Relaxed structures from a DFT study of atomic H adsorbed on Ru(0001) precovered with 1.9 (Cp) per nm²

They can include metastable forms and reference structures, such as a clean host or a free molecule. Learned potentials proposed many of the starting structures, and made any amorphous part.

A slab (C15H16Ru100), relaxed in rev-vdW-DF2 with the first 50 atoms held:
131
Lattice="13.5531 0 0 -6.7765 11.7373 0 0 0 22.5" pbc="T T F"
Ru 0 1.565 6
Ru 2.711 1.565 6
Ru 5.421 1.565 6
Ru 8.132 1.565 6
Ru 10.842 1.565 6
Ru -1.355 3.912 6
Ru 1.355 3.912 6
Ru 4.066 3.912 6
Ru 6.777 3.912 6
Ru 9.487 3.912 6
Ru -2.711 6.26 6
Ru 0 6.26 6
Ru 2.711 6.26 6
Ru 5.421 6.26 6
Ru 8.132 6.26 6
Ru -4.066 8.607 6
Ru -1.355 8.607 6
Ru 1.355 8.607 6
Ru 4.066 8.607 6
Ru 6.776 8.607 6
Ru -5.421 10.955 6
Ru -2.711 10.955 6
Ru 0 10.955 6
Ru 2.711 10.955 6
Ru 5.421 10.955 6
Ru 1.355 0.782 8.138
Ru 4.066 0.782 8.138
Ru 6.777 0.782 8.138
Ru 9.487 0.782 8.138
Ru 12.198 0.782 8.138
Ru 0 3.13 8.138
Ru 2.711 3.13 8.138
Ru 5.421 3.13 8.138
Ru 8.132 3.13 8.138
Ru 10.843 3.13 8.138
Ru -1.355 5.477 8.138
Ru 1.355 5.477 8.138
Ru 4.066 5.477 8.138
Ru 6.777 5.477 8.138
Ru 9.487 5.477 8.138
Ru -2.711 7.825 8.138
Ru 0 7.825 8.138
Ru 2.711 7.825 8.138
Ru 5.421 7.825 8.138
Ru 8.132 7.825 8.138
Ru -4.066 10.172 8.138
Ru -1.355 10.172 8.138
Ru 1.355 10.172 8.138
Ru 4.066 10.172 8.138
Ru 6.777 10.172 8.138
Ru 2.715 10.949 10.24
Ru 0.01 1.569 10.262
Ru 2.704 1.561 10.274
Ru 5.419 1.564 10.285
Ru 8.128 1.564 10.283
Ru 10.844 1.567 10.282
Ru -1.362 3.921 10.26
Ru 1.352 3.908 10.261
Ru 4.064 3.916 10.278
Ru 6.775 3.917 10.272
Ru 9.484 3.92 10.286
Ru -2.705 6.263 10.267
Ru -0.004 6.257 10.28
Ru 2.709 6.259 10.29
Ru 5.413 6.262 10.261
Ru 8.133 6.261 10.261
Ru -4.066 8.603 10.275
Ru -1.355 8.613 10.281
Ru 1.354 8.606 10.271
Ru 4.067 8.607 10.278
Ru 6.775 8.603 10.283
Ru -5.418 10.95 10.254
Ru -2.716 10.958 10.271
Ru 0 10.955 10.257
Ru 5.426 10.959 10.277
Ru 4.055 0.781 12.327
Ru 12.206 0.784 12.34
Ru 2.748 3.149 12.318
Ru 5.385 3.139 12.323
Ru 8.131 3.125 12.312
Ru 10.848 3.171 12.314
Ru -1.347 5.493 12.334
Ru 1.356 5.479 12.348
Ru 4.052 5.462 12.338
Ru -2.662 7.834 12.329
Ru 5.371 7.838 12.332
Ru 8.137 7.843 12.348
Ru 4.089 10.143 12.325
Ru -4.028 10.181 12.326
Ru -1.391 10.17 12.326
Ru 1.354 10.174 12.348
Ru 6.779 10.156 12.322
Ru 1.372 0.77 12.418
Ru 6.753 0.8 12.431
Ru 9.485 0.79 12.373
Ru -0.001 3.146 12.414
Ru 6.765 5.471 12.4
Ru 9.497 5.477 12.422
Ru -0.021 7.805 12.352
Ru 2.736 7.807 12.354
H 1.363 7.039 13.433
C 2.43 11.292 14.435
C 0.339 0.403 14.494
C 8.972 0.983 14.487
C 12.542 0.982 14.46
C 7.503 1.172 14.524
C 1.31 1.461 14.541
C -0.828 2.441 14.489
C 0.577 2.744 14.538
C 8.822 5.21 14.548
C 7.343 5.256 14.533
C 6.957 6.641 14.482
C 9.302 6.564 14.51
C 8.156 7.479 14.474
C 1.157 10.582 14.467
C 0.108 11.613 14.517
H 3.364 10.815 14.745
H -1.599 3.127 14.846
H 5.979 7.008 14.804
H -3.263 6.87 14.86
H -6.245 11.126 14.851
H -0.89 11.415 14.911
H 11.729 0.511 15.016
H 2.302 1.355 14.979
H 9.656 1.672 14.987
H 7.034 2.053 14.965
H 0.985 3.655 14.976
H 9.379 4.391 15.006
H 6.722 4.486 14.993
H 8.184 8.443 14.989
H 1.05 9.622 14.976

A slab (C15H16Ru100), relaxed in rev-vdW-DF2 with the first 50 atoms held:
131
Lattice="13.5531 0 0 -6.7765 11.7373 0 0 0 22.5" pbc="T T F"
Ru 0 1.565 6
Ru 2.711 1.565 6
Ru 5.421 1.565 6
Ru 8.132 1.565 6
Ru 10.842 1.565 6
Ru -1.355 3.912 6
Ru 1.355 3.912 6
Ru 4.066 3.912 6
Ru 6.777 3.912 6
Ru 9.487 3.912 6
Ru -2.711 6.26 6
Ru 0 6.26 6
Ru 2.711 6.26 6
Ru 5.421 6.26 6
Ru 8.132 6.26 6
Ru -4.066 8.607 6
Ru -1.355 8.607 6
Ru 1.355 8.607 6
Ru 4.066 8.607 6
Ru 6.776 8.607 6
Ru -5.421 10.955 6
Ru -2.711 10.955 6
Ru 0 10.955 6
Ru 2.711 10.955 6
Ru 5.421 10.955 6
Ru 1.355 0.782 8.138
Ru 4.066 0.782 8.138
Ru 6.777 0.782 8.138
Ru 9.487 0.782 8.138
Ru 12.198 0.782 8.138
Ru 0 3.13 8.138
Ru 2.711 3.13 8.138
Ru 5.421 3.13 8.138
Ru 8.132 3.13 8.138
Ru 10.843 3.13 8.138
Ru -1.355 5.477 8.138
Ru 1.355 5.477 8.138
Ru 4.066 5.477 8.138
Ru 6.777 5.477 8.138
Ru 9.487 5.477 8.138
Ru -2.711 7.825 8.138
Ru 0 7.825 8.138
Ru 2.711 7.825 8.138
Ru 5.421 7.825 8.138
Ru 8.132 7.825 8.138
Ru -4.066 10.172 8.138
Ru -1.355 10.172 8.138
Ru 1.355 10.172 8.138
Ru 4.066 10.172 8.138
Ru 6.777 10.172 8.138
Ru 8.137 1.561 10.241
Ru 0.003 1.563 10.254
Ru 2.705 1.569 10.273
Ru 5.423 1.563 10.261
Ru 10.85 1.571 10.278
Ru -1.344 3.916 10.258
Ru 1.352 3.905 10.271
Ru 4.064 3.911 10.283
Ru 6.774 3.908 10.281
Ru 9.484 3.917 10.279
Ru -2.72 6.269 10.258
Ru -0.007 6.259 10.273
Ru 2.706 6.262 10.284
Ru 5.421 6.267 10.273
Ru 8.131 6.263 10.281
Ru -4.064 8.608 10.273
Ru -1.364 8.608 10.273
Ru 1.351 8.605 10.289
Ru 4.065 8.616 10.258
Ru 6.78 8.612 10.261
Ru -5.426 10.95 10.278
Ru -2.706 10.957 10.287
Ru -0.002 10.954 10.268
Ru 2.708 10.954 10.28
Ru 5.418 10.955 10.278
Ru 9.514 0.749 12.324
Ru 1.385 0.791 12.326
Ru 4.032 0.78 12.327
Ru 12.208 0.77 12.321
Ru 2.703 3.129 12.329
Ru 10.85 3.123 12.336
Ru 1.4 5.476 12.337
Ru 4.045 5.475 12.322
Ru 6.787 5.472 12.313
Ru 9.49 5.517 12.319
Ru -2.694 7.849 12.334
Ru -1.357 10.147 12.335
Ru -4.019 10.184 12.326
Ru 1.367 10.16 12.334
Ru 4.011 10.202 12.334
Ru 6.776 0.771 12.363
Ru 0.012 3.121 12.432
Ru 5.394 3.146 12.434
Ru 8.124 3.135 12.365
Ru -1.358 5.488 12.389
Ru 2.7 7.83 12.353
Ru 5.411 7.812 12.36
Ru 8.143 7.822 12.438
Ru -0.015 7.857 12.351
Ru 6.793 10.189 12.367
H 1.371 7.068 13.425
C 7.787 1.793 14.435
C 5.689 9.179 14.45
C 6.482 1.157 14.48
C 5.486 2.243 14.523
C -0.956 2.752 14.518
C 7.632 3.238 14.479
C 11.193 3.191 14.463
C 6.176 3.502 14.523
C -2.33 4.651 14.457
C -0.965 5.108 14.52
C 7.285 7.463 14.544
C 5.836 7.739 14.494
C 7.987 8.713 14.549
C 6.998 9.805 14.495
C -0.106 3.907 14.551
H 8.698 1.272 14.744
H 4.767 9.694 14.738
H 10.372 5.268 14.764
H -0.663 1.773 14.901
H 4.483 2.102 14.926
H 6.322 0.201 14.981
H 10.413 2.639 14.991
H 0.896 3.914 14.979
H 8.347 3.876 15.004
H 5.756 4.413 14.953
H -0.671 6.054 14.974
H 7.693 6.542 14.962
H 5.096 7.096 14.976
H -4.562 8.849 14.952
H 7.17 10.761 14.994

A slab (C15H16Ru100), relaxed in rev-vdW-DF2 with the first 50 atoms held:
131
Lattice="13.5531 0 0 -6.7765 11.7373 0 0 0 22.5" pbc="T T F"
Ru 0 1.565 6
Ru 2.711 1.565 6
Ru 5.421 1.565 6
Ru 8.132 1.565 6
Ru 10.842 1.565 6
Ru -1.355 3.912 6
Ru 1.355 3.912 6
Ru 4.066 3.912 6
Ru 6.777 3.912 6
Ru 9.487 3.912 6
Ru -2.711 6.26 6
Ru 0 6.26 6
Ru 2.711 6.26 6
Ru 5.421 6.26 6
Ru 8.132 6.26 6
Ru -4.066 8.607 6
Ru -1.355 8.607 6
Ru 1.355 8.607 6
Ru 4.066 8.607 6
Ru 6.776 8.607 6
Ru -5.421 10.955 6
Ru -2.711 10.955 6
Ru 0 10.955 6
Ru 2.711 10.955 6
Ru 5.421 10.955 6
Ru 1.355 0.782 8.138
Ru 4.066 0.782 8.138
Ru 6.777 0.782 8.138
Ru 9.487 0.782 8.138
Ru 12.198 0.782 8.138
Ru 0 3.13 8.138
Ru 2.711 3.13 8.138
Ru 5.421 3.13 8.138
Ru 8.132 3.13 8.138
Ru 10.843 3.13 8.138
Ru -1.355 5.477 8.138
Ru 1.355 5.477 8.138
Ru 4.066 5.477 8.138
Ru 6.777 5.477 8.138
Ru 9.487 5.477 8.138
Ru -2.711 7.825 8.138
Ru 0 7.825 8.138
Ru 2.711 7.825 8.138
Ru 5.421 7.825 8.138
Ru 8.132 7.825 8.138
Ru -4.066 10.172 8.138
Ru -1.355 10.172 8.138
Ru 1.355 10.172 8.138
Ru 4.066 10.172 8.138
Ru 6.777 10.172 8.138
Ru 8.136 6.256 10.241
Ru -0.006 1.568 10.26
Ru 2.707 1.569 10.263
Ru 5.42 1.568 10.265
Ru 8.134 1.565 10.281
Ru 10.844 1.562 10.274
Ru -1.355 3.91 10.29
Ru 1.355 3.907 10.277
Ru 4.073 3.921 10.269
Ru 6.779 3.912 10.287
Ru 9.485 3.905 10.27
Ru -2.705 6.264 10.273
Ru 0.005 6.259 10.265
Ru 2.708 6.264 10.259
Ru 5.423 6.262 10.27
Ru -4.069 8.611 10.283
Ru -1.348 8.605 10.262
Ru 1.353 8.604 10.267
Ru 4.062 8.608 10.282
Ru 6.771 8.606 10.27
Ru -5.429 10.959 10.282
Ru -2.717 10.968 10.276
Ru -0.005 10.951 10.264
Ru 2.706 10.956 10.283
Ru 5.421 10.959 10.264
Ru 6.805 0.79 12.325
Ru -0.025 3.146 12.326
Ru 5.451 3.126 12.331
Ru 8.125 3.106 12.335
Ru -1.343 5.436 12.321
Ru 9.512 5.436 12.319
Ru 1.374 5.488 12.323
Ru 4.031 5.51 12.321
Ru -2.698 7.806 12.342
Ru 2.698 7.821 12.325
Ru -4.096 10.183 12.311
Ru 1.391 10.188 12.318
Ru 4.045 10.178 12.33
Ru 6.751 10.2 12.319
Ru 1.347 0.782 12.43
Ru 4.063 0.786 12.363
Ru 9.465 0.776 12.369
Ru 12.195 0.757 12.361
Ru 2.71 3.159 12.37
Ru 10.832 3.153 12.369
Ru 6.778 5.471 12.37
Ru 0.018 7.813 12.429
Ru 5.397 7.844 12.434
Ru 8.118 7.829 12.359
Ru -1.336 10.172 12.372
H 10.853 1.571 13.419
C 7.764 6.448 14.428
C -2.308 9.309 14.439
C 2.152 0.566 14.539
C 3.594 0.893 14.48
C 1.405 1.791 14.54
C 3.68 2.348 14.455
C 2.354 2.914 14.509
C 6.442 5.848 14.486
C 5.476 6.963 14.534
C -0.884 7.45 14.531
C -2.299 7.851 14.467
C 7.647 7.898 14.475
C 6.202 8.2 14.529
C -0.952 9.805 14.504
C -0.067 8.626 14.552
H 8.663 5.906 14.737
H -3.179 9.896 14.744
H 4.581 2.89 14.758
H 0.389 1.884 14.925
H 2.131 3.887 14.95
H -0.564 6.477 14.908
H 4.471 6.854 14.944
H 5.808 9.132 14.936
H 4.336 0.311 15.03
H 6.266 4.902 14.999
H -3.069 7.284 14.993
H 8.379 8.514 15.003
H 0.941 8.663 14.964
H -0.674 10.751 14.97
H -5.008 11.381 14.978

A slab (C15H16Ru100), relaxed in rev-vdW-DF2 with the first 50 atoms held:
131
Lattice="13.5531 0 0 -6.7765 11.7373 0 0 0 22.5" pbc="T T F"
Ru 0 1.565 6
Ru 2.711 1.565 6
Ru 5.421 1.565 6
Ru 8.132 1.565 6
Ru 10.842 1.565 6
Ru -1.355 3.912 6
Ru 1.355 3.912 6
Ru 4.066 3.912 6
Ru 6.777 3.912 6
Ru 9.487 3.912 6
Ru -2.711 6.26 6
Ru 0 6.26 6
Ru 2.711 6.26 6
Ru 5.421 6.26 6
Ru 8.132 6.26 6
Ru -4.066 8.607 6
Ru -1.355 8.607 6
Ru 1.355 8.607 6
Ru 4.066 8.607 6
Ru 6.776 8.607 6
Ru -5.421 10.955 6
Ru -2.711 10.955 6
Ru 0 10.955 6
Ru 2.711 10.955 6
Ru 5.421 10.955 6
Ru 1.355 0.782 8.138
Ru 4.066 0.782 8.138
Ru 6.777 0.782 8.138
Ru 9.487 0.782 8.138
Ru 12.198 0.782 8.138
Ru 0 3.13 8.138
Ru 2.711 3.13 8.138
Ru 5.421 3.13 8.138
Ru 8.132 3.13 8.138
Ru 10.843 3.13 8.138
Ru -1.355 5.477 8.138
Ru 1.355 5.477 8.138
Ru 4.066 5.477 8.138
Ru 6.777 5.477 8.138
Ru 9.487 5.477 8.138
Ru -2.711 7.825 8.138
Ru 0 7.825 8.138
Ru 2.711 7.825 8.138
Ru 5.421 7.825 8.138
Ru 8.132 7.825 8.138
Ru -4.066 10.172 8.138
Ru -1.355 10.172 8.138
Ru 1.355 10.172 8.138
Ru 4.066 10.172 8.138
Ru 6.777 10.172 8.138
Ru 0.002 1.561 10.253
Ru 2.708 1.565 10.287
Ru 5.428 1.561 10.278
Ru 8.135 1.57 10.255
Ru 10.849 1.57 10.289
Ru -1.351 3.916 10.262
Ru 1.346 3.911 10.266
Ru 4.066 3.913 10.29
Ru 6.779 3.913 10.276
Ru 9.485 3.918 10.277
Ru -2.718 6.27 10.26
Ru -0.006 6.251 10.287
Ru 2.709 6.261 10.278
Ru 5.421 6.266 10.274
Ru 8.129 6.265 10.282
Ru -4.06 8.607 10.264
Ru -1.363 8.606 10.262
Ru 1.35 8.611 10.282
Ru 4.058 8.611 10.253
Ru 6.777 8.603 10.26
Ru -5.424 10.948 10.282
Ru -2.708 10.949 10.278
Ru -0.005 10.954 10.261
Ru 2.711 10.96 10.282
Ru 5.416 10.953 10.282
Ru 1.375 0.776 12.327
Ru 4.015 0.78 12.342
Ru 9.518 0.779 12.332
Ru 12.201 0.762 12.326
Ru 10.827 3.123 12.343
Ru 8.11 3.151 12.328
Ru 6.786 5.431 12.325
Ru 1.4 5.499 12.322
Ru 4.053 5.474 12.335
Ru 9.469 5.497 12.326
Ru -2.708 7.832 12.326
Ru -0.008 7.801 12.317
Ru 2.697 7.795 12.325
Ru -4.042 10.171 12.322
Ru 4.053 10.186 12.331
Ru 6.78 0.794 12.358
Ru 0.012 3.116 12.412
Ru 2.713 3.133 12.353
Ru 5.428 3.159 12.354
Ru -1.352 5.487 12.409
Ru 5.409 7.808 12.374
Ru 8.144 7.819 12.435
Ru -1.357 10.16 12.443
Ru 1.365 10.152 12.365
Ru 6.791 10.183 12.357
H 4.054 2.37 13.431
C 6.587 0.42 14.487
C -1.038 2.689 14.499
C 11.145 3.214 14.474
C -0.111 3.785 14.542
C -2.289 4.67 14.487
C -0.897 5.038 14.533
C 5.882 7.728 14.502
C 7.99 8.784 14.546
C 5.678 9.161 14.451
C 6.965 9.838 14.49
C 0.965 10.088 14.507
C -1.181 11.068 14.546
C 1.116 11.527 14.452
C 7.341 7.508 14.55
C -0.482 9.817 14.557
H 8.817 0.306 14.736
H 4.743 9.646 14.749
H -0.801 1.68 14.844
H 10.453 5.325 14.815
H -4.559 8.959 14.935
H -2.184 11.212 14.948
H 6.417 1.387 14.966
H 10.323 2.703 14.98
H 0.885 3.719 14.981
H -0.535 5.953 15.003
H 7.779 6.6 14.964
H 5.173 7.049 14.979
H -0.894 8.893 14.963
H 1.699 9.432 14.977
H 7.1 10.799 14.991
